Relaxed structures from a DFT study of Tc on Si's site in SiO2 (P3221)

They can include metastable forms, forms that only their symmetry keeps from distorting, and reference structures, such as a clean host or a free molecule. Many lattices were held, and may come from another functional. Learned potentials proposed many of the starting structures, and made any amorphous part.

A supercell with the defect (96 O, 47 Si and 1 Tc atoms, charge +2, net moment 1 μB), relaxed in HSE06:
144
Lattice="-12.2981 4.2602 0 -2.4596 -12.7805 0 7.3788 4.2602 10.8321" pbc="T T T"
Si -3.623 -6.22 0.029
Si -10.998 -2.012 0.015
Si -8.534 2.215 0.021
O -4.615 -10.288 0.621
O -2.15 -6.023 0.639
O -4.623 -1.776 0.647
O -12.009 2.508 0.625
O -7.072 -6 0.667
O -9.551 -1.763 0.661
O -7.085 2.481 0.652
O -11.975 -5.848 0.858
O -9.533 -6.788 1.11
O -2.225 -11.104 1.219
O -4.614 -6.73 1.186
O -12.007 -2.548 1.16
O -7.084 -2.502 1.153
O -2.168 -2.501 1.17
O -9.56 1.755 1.169
O -4.61 1.78 1.156
Si -6.072 -6.502 1.833
Si -1.155 -6.529 1.806
Si -3.632 -2.283 1.811
Si -8.526 -2.247 1.811
Si -11.026 1.988 1.796
Si -6.068 2.001 1.811
Si -3.782 -10.775 1.888
Si -10.84 -6.56 1.966
O -1.689 -7.95 2.385
O -11.561 -7.902 2.414
O -6.581 -7.9 2.446
O 0.742 -3.64 2.446
O -4.137 -3.668 2.459
O -9.039 -3.63 2.467
O -6.565 0.622 2.467
O -1.748 0.601 2.474
O 1.329 -1.122 2.932
O -6.013 3.142 2.947
O -3.553 -9.653 2.982
O -6.019 -5.4 3.003
O -1.081 -5.445 2.989
O -3.584 -1.176 2.99
O -8.451 -1.127 2.969
O -10.795 -5.455 3.096
Si -7.532 -8.508 3.6
Si -2.597 -8.499 3.608
Si -5.072 -4.26 3.635
Si -0.161 -4.278 3.622
Si -7.515 0.009 3.618
Si -10.042 4.256 3.606
Si -9.902 -4.226 3.682
Si -2.668 -0.045 3.656
O -8.48 -7.35 4.209
O -3.521 -7.342 4.211
O 1.347 1.177 4.203
O -1.106 -3.154 4.282
O -10.899 -3.131 4.291
O -5.994 -3.108 4.278
O -3.574 1.126 4.278
O -8.446 1.161 4.254
O -1.671 -9.126 4.759
O -4.153 -4.878 4.811
O 0.8 -4.883 4.765
O -8.953 -4.829 4.831
O -6.596 -0.61 4.792
O -1.686 -0.643 4.778
O -4.15 3.645 4.764
O -9.099 3.655 4.751
Si -8.516 -6.269 5.413
Si -3.602 -6.263 5.411
Si 1.308 -6.252 5.433
Si -6.063 -1.985 5.427
Si -1.142 -2.016 5.422
Si -8.534 2.292 5.395
Si -3.631 2.269 5.419
Si 1.291 2.264 5.407
O -7.05 -6.106 6.049
O 0.326 -1.764 6.033
O 2.749 2.483 6.042
O -7.075 2.621 6
O -2.153 -6.019 6.06
O -9.529 -1.75 6.077
O -4.608 -1.737 6.084
O -2.175 2.507 6.055
O 0.278 1.751 6.547
O -7.084 6.017 6.549
O -4.587 -6.836 6.56
O 0.308 -6.749 6.593
O -7.051 -2.477 6.615
O -2.132 -2.476 6.615
O 2.797 -2.474 6.588
O -4.642 1.786 6.581
Si -6.05 -6.631 7.185
Si -1.153 -6.514 7.226
Si -8.531 -2.286 7.211
Si -3.591 -2.234 7.224
Si 1.323 -2.247 7.207
Si -1.168 2.001 7.21
Si 3.76 1.993 7.2
Si -6.103 2.087 7.162
O -6.724 0.691 7.721
O 0.816 -3.639 7.842
O -1.704 0.617 7.847
O -1.675 -7.889 7.874
O -9.026 -3.655 7.881
O -4.118 -3.634 7.856
O 3.246 0.616 7.851
O -4.124 4.805 7.873
O -5.963 -5.487 8.344
O -1.089 -5.379 8.374
O 3.835 -5.44 8.419
O -3.563 -1.167 8.443
O 1.374 -1.139 8.378
O -6.042 3.112 8.399
O -1.078 3.11 8.376
O 3.835 3.115 8.358
Si -4.972 -4.41 8.94
Si -7.649 0.109 8.864
Si 2.305 -8.538 9.018
Si -0.128 -4.25 8.997
Si -2.604 0.006 9.03
Si 2.307 0.011 9.013
Si -5.084 4.239 9.043
Si -0.146 4.252 9.024
O -6.042 -3.232 9.61
O 1.378 -7.385 9.654
O -1.049 -3.1 9.651
O 3.809 -3.13 9.722
O -3.558 1.121 9.688
O 1.371 1.146 9.66
O -6.007 5.401 9.662
O -1.098 5.391 9.667
O -6.457 -0.523 9.957
O -4.134 -4.895 10.204
O 0.806 -4.875 10.158
O -1.672 -0.612 10.194
O 3.25 -0.608 10.173
O -4.168 3.619 10.214
O 0.784 3.644 10.192
O 5.698 3.639 10.19
Si 1.282 -6.264 10.8
Tc -6.055 -1.976 10.826
Si -1.113 -1.987 10.806
Si 6.203 2.248 10.831
Si 1.301 2.258 10.828
